Relaxed structures: P63/mcm Mn5Ge3(0001) on R-3m RbErO2(0001)

1 cell of Mn5Ge3(0001) on 4 of RbErO2(0001), with [2-1-10] along [1-210]; the film is strained by −4.4% and −4.4% in the plane and +4.9% along its normal. The learned potential PET-MAD placed the film on the substrate, for up to three pairs of terminations. DFT then relaxed up to 6 Å on each side of the interface, with the rest of the substrate held and the rest of the film rigid, and the same atoms of each slab alone.

The strained slab of P63/mcm Mn5Ge3(0001) alone (15 Ge and 25 Mn atoms), relaxed in r2SCAN+rVV10:
40
Lattice="-6.8495 0 0 3.4247 -5.9318 0 0 0 26.88" pbc="T T F"
Mn 1.202 -4.705 6.792
Ge -0.92 -5.12 7.996
Ge -4.948 -2.657 7.991
Ge -0.8 -0.402 7.99
Mn -3.081 -4.148 8.564
Mn -0.563 -2.757 8.565
Mn -3.025 -1.276 8.562
Mn -5.649 -0.75 9.451
Mn 1.203 -4.705 9.571
Ge -3.589 -5.108 10.873
Ge 0.523 -2.721 10.871
Ge -3.601 -0.354 10.872
Mn -1.394 -4.15 11.017
Mn -3.868 -2.734 11.012
Mn -1.406 -1.3 11.013
Mn 1.202 -4.705 12.184
Mn -5.648 -0.751 12.168
Ge -0.87 -5.07 13.44
Mn -3.048 -4.16 13.44
Ge -4.926 -2.728 13.44
Mn -0.569 -2.728 13.44
Mn -3.048 -1.296 13.44
Ge -0.87 -0.386 13.44
Mn 1.203 -4.705 14.746
Mn -5.647 -0.751 14.746
Ge -3.574 -5.07 16.051
Mn -1.395 -4.16 16.051
Mn -3.875 -2.728 16.051
Ge 0.482 -2.728 16.051
Mn -1.395 -1.296 16.051
Ge -3.574 -0.386 16.051
Mn 1.203 -4.705 17.357
Mn -5.647 -0.751 17.357
Ge -0.87 -5.07 18.662
Mn -3.048 -4.16 18.662
Ge -4.926 -2.728 18.662
Mn -0.569 -2.728 18.662
Mn -3.048 -1.296 18.662
Ge -0.87 -0.386 18.662
Mn 1.203 -4.705 19.968

The interface (12 Er, 15 Ge, 25 Mn, 24 O and 12 Rb atoms), relaxed in r2SCAN+rVV10:
88
Lattice="-6.8495 0 0 3.4247 -5.9318 0 0 0 48" pbc="T T F"
Rb -1.84 -3.042 6.925
Rb -3.553 -0.076 6.925
O -0.066 -3.99 8.769
O -1.778 -1.024 8.769
O -3.384 -3.927 8.876
O -5.096 -0.961 8.876
Er 1.718 -4.937 9.874
Er 0.005 -1.972 9.874
Er -1.727 -4.949 10.022
Er -3.439 -1.983 10.022
O 1.674 -2.985 11.105
O -0.038 -0.019 11.105
O 0.021 -5.916 11.157
O -1.691 -2.95 11.157
Rb -3.425 -3.955 13.208
Rb 0 -3.955 13.208
Rb -5.137 -0.989 13.208
Rb -1.712 -0.989 13.208
O -1.712 -4.943 15.311
O 1.712 -4.943 15.311
O -3.425 -1.977 15.311
O 0 -1.977 15.311
Er -1.712 -2.966 16.441
Er 1.712 -2.966 16.441
Er -3.425 0 16.441
Er 0 0 16.441
O -3.425 -3.955 17.571
O 0 -3.955 17.571
O -5.137 -0.989 17.571
O -1.712 -0.989 17.571
Rb -1.712 -4.943 19.674
Rb 1.712 -4.943 19.674
Rb -3.425 -1.977 19.674
Rb 0 -1.977 19.674
O -1.736 -2.977 21.735
O -3.443 -0.008 21.724
O -3.394 -5.907 21.782
O -5.101 -2.948 21.781
Er 0.011 -3.95 22.845
Er -1.705 -0.978 22.846
Er -3.434 -3.958 22.996
Er -5.143 -0.99 22.961
O 1.657 -4.973 23.946
O -0.033 -1.995 23.92
O -1.651 -4.906 24.027
O -3.363 -1.94 24.028
Rb -1.498 -2.846 25.941
Rb -0.004 -5.928 25.959
Ge -5.924 -0.377 29.046
Ge 0.235 -3.934 29.135
Ge -2.496 -1.561 29.191
Mn 2.163 -5.359 29.608
Mn -2.226 -3.944 29.628
Mn -4.698 -2.505 29.616
Mn -0.479 -5.915 30.536
Mn -0.411 -1.943 30.533
Ge -1.119 -3.926 31.932
Ge -1.822 -0.379 31.92
Mn -3.044 -5.359 32.022
Mn 1.333 -3.933 32.044
Mn -3.043 -2.505 32.041
Ge -5.237 -1.558 31.951
Mn -0.437 -5.903 33.246
Mn -0.45 -1.951 33.245
Mn 2.154 -5.356 34.499
Mn -2.216 -3.925 34.499
Ge 0.276 -3.925 34.499
Mn -4.696 -2.493 34.499
Ge -2.517 -1.582 34.499
Ge -5.941 -0.335 34.499
Mn -0.444 -5.902 35.805
Mn -0.444 -1.947 35.805
Mn -3.042 -5.356 37.111
Ge -1.165 -3.925 37.111
Mn 1.327 -3.925 37.111
Mn -3.042 -2.493 37.111
Ge -5.221 -1.582 37.111
Ge -1.796 -0.335 37.111
Mn -0.444 -5.902 38.416
Mn -0.444 -1.947 38.416
Mn 2.154 -5.356 39.722
Mn -2.216 -3.925 39.722
Ge 0.276 -3.925 39.722
Mn -4.696 -2.493 39.722
Ge -2.517 -1.582 39.722
Ge -5.941 -0.335 39.722
Mn -0.444 -5.902 41.028
Mn -0.444 -1.947 41.028

The strained slab of P63/mcm Mn5Ge3(0001) alone (15 Ge and 25 Mn atoms), relaxed in r2SCAN+rVV10:
40
Lattice="-6.8495 0 0 3.4247 -5.9318 0 0 0 25.6" pbc="T T F"
Ge 0.257 -3.928 6.766
Ge -2.479 -1.548 6.764
Ge -5.907 -0.369 6.77
Mn -2.205 -3.925 7.248
Mn -4.674 -2.5 7.248
Mn 2.175 -5.35 7.26
Mn -0.421 -5.904 8.168
Mn -0.431 -1.946 8.168
Ge -1.103 -3.927 9.565
Ge -5.227 -1.546 9.564
Ge -1.799 -0.371 9.58
Mn -3.03 -5.348 9.705
Mn 1.356 -3.925 9.705
Mn -3.029 -2.502 9.687
Mn -0.431 -5.904 10.888
Mn -0.425 -1.952 10.888
Mn 2.17 -5.361 12.147
Mn -2.2 -3.93 12.147
Ge 0.292 -3.93 12.147
Mn -4.68 -2.498 12.147
Ge -2.501 -1.587 12.147
Ge -5.926 -0.34 12.147
Mn -0.429 -5.907 13.453
Mn -0.429 -1.952 13.453
Mn -3.027 -5.361 14.758
Ge -1.149 -3.93 14.758
Mn 1.343 -3.93 14.758
Mn -3.027 -2.498 14.758
Ge -5.206 -1.587 14.758
Ge -1.781 -0.34 14.758
Mn -0.429 -5.907 16.064
Mn -0.429 -1.952 16.064
Mn 2.17 -5.361 17.37
Mn -2.2 -3.93 17.37
Ge 0.292 -3.93 17.37
Mn -4.68 -2.498 17.37
Ge -2.501 -1.587 17.37
Ge -5.926 -0.34 17.37
Mn -0.429 -5.907 18.675
Mn -0.429 -1.952 18.675

The interface (12 Er, 15 Ge, 25 Mn, 24 O and 12 Rb atoms), relaxed in r2SCAN+rVV10:
88
Lattice="-6.8495 0 0 3.4247 -5.9318 0 0 0 48" pbc="T T F"
Rb -1.84 -3.042 7.3
Rb -3.553 -0.076 7.3
O -0.066 -3.99 9.145
O -1.778 -1.024 9.145
O -3.384 -3.927 9.252
O -5.096 -0.961 9.252
Er 1.718 -4.937 10.25
Er 0.005 -1.972 10.25
Er -1.727 -4.949 10.398
Er -3.439 -1.983 10.398
O 0.021 -5.916 11.533
O 1.674 -2.985 11.481
O -1.691 -2.95 11.533
O -0.038 -0.019 11.481
Rb -3.425 -3.955 13.583
Rb 0 -3.955 13.583
Rb -5.137 -0.989 13.583
Rb -1.712 -0.989 13.583
O -1.712 -4.943 15.686
O 1.712 -4.943 15.686
O -3.425 -1.977 15.686
O 0 -1.977 15.686
Er -1.712 -2.966 16.817
Er 1.712 -2.966 16.817
Er -3.425 0 16.817
Er 0 0 16.817
O -3.425 -3.955 17.947
O 0 -3.955 17.947
O -5.137 -0.989 17.947
O -1.712 -0.989 17.947
Rb -1.712 -4.943 20.05
Rb 1.712 -4.943 20.05
Rb -3.425 -1.977 20.05
Rb 0 -1.977 20.05
O -0.032 -5.928 22.11
O -1.743 -2.969 22.112
O -3.403 -5.897 22.157
O -5.117 -2.937 22.163
Er 0.001 -3.935 23.226
Er -1.712 -0.966 23.208
Er -3.447 -3.948 23.352
Er -5.158 -0.979 23.352
O 1.66 -4.959 24.326
O -0.053 -1.984 24.318
O -1.664 -4.895 24.427
O -3.38 -1.926 24.402
Rb 0.112 -5.882 26.291
Rb -1.639 -2.832 26.256
Mn -2.652 -5.45 28.695
Mn 1.191 -3.313 28.696
Ge -1.043 -3.823 29.685
Ge -5.173 -1.364 30.092
Ge 2.314 -4.958 30.172
Mn -3.195 -2.796 30.565
Mn -0.861 -1.452 30.58
Mn -3.225 -0.065 30.756
Mn -2.367 -5.258 31.543
Mn 0.849 -3.371 31.542
Ge -3.846 -3.714 32.867
Ge 0.271 -1.337 32.879
Ge -0.418 -4.897 32.98
Mn 1.775 -5.854 33.165
Mn -1.668 -2.732 33.156
Mn -4.108 -1.343 33.169
Mn -2.494 -5.291 34.236
Mn 0.965 -3.3 34.236
Mn 0.121 -5.828 35.521
Ge 2.3 -4.918 35.521
Ge -1.125 -3.67 35.521
Mn -3.304 -2.759 35.521
Ge -5.181 -1.328 35.521
Mn -0.824 -1.328 35.521
Mn -2.477 -5.282 36.827
Mn 0.948 -3.305 36.827
Mn 1.774 -5.828 38.132
Ge -0.405 -4.918 38.132
Ge -3.829 -3.67 38.132
Mn -1.651 -2.759 38.132
Mn -4.13 -1.328 38.132
Ge 0.227 -1.328 38.132
Mn -2.477 -5.282 39.438
Mn 0.948 -3.305 39.438
Mn 0.121 -5.828 40.743
Ge 2.3 -4.918 40.743
Ge -1.125 -3.67 40.743
Mn -3.304 -2.759 40.743
Ge -5.181 -1.328 40.743
Mn -0.824 -1.328 40.743

The strained slab of P63/mcm Mn5Ge3(0001) alone (15 Ge and 25 Mn atoms), relaxed in r2SCAN+rVV10:
40
Lattice="-6.8495 0 0 3.4247 -5.9318 0 0 0 25.6" pbc="T T F"
Mn -2.617 -4.926 6.596
Mn 0.809 -2.956 6.596
Ge 2.175 -4.544 7.919
Ge -1.249 -3.342 7.924
Ge -5.348 -0.976 7.914
Mn 0.023 -5.548 8.596
Mn -3.403 -2.338 8.597
Mn -1.045 -0.976 8.599
Mn -2.614 -4.934 9.486
Mn 0.808 -2.951 9.486
Ge -0.564 -4.529 10.849
Ge -3.99 -3.359 10.848
Ge 0.134 -0.977 10.851
Mn 1.625 -5.498 11.101
Mn -1.8 -2.389 11.096
Mn -4.244 -0.977 11.096
Mn -2.615 -4.931 12.171
Mn 0.81 -2.955 12.171
Mn -0.016 -5.477 13.453
Ge 2.163 -4.567 13.453
Ge -1.262 -3.319 13.453
Mn -3.441 -2.409 13.453
Ge -5.319 -0.977 13.453
Mn -0.961 -0.977 13.453
Mn -2.614 -4.931 14.758
Mn 0.811 -2.954 14.758
Mn 1.637 -5.477 16.064
Ge -0.542 -4.567 16.064
Ge -3.966 -3.319 16.064
Mn -1.788 -2.409 16.064
Mn -4.267 -0.977 16.064
Ge 0.09 -0.977 16.064
Mn -2.614 -4.931 17.37
Mn 0.811 -2.954 17.37
Mn -0.016 -5.477 18.675
Ge 2.163 -4.567 18.675
Ge -1.262 -3.319 18.675
Mn -3.441 -2.409 18.675
Ge -5.319 -0.977 18.675
Mn -0.961 -0.977 18.675
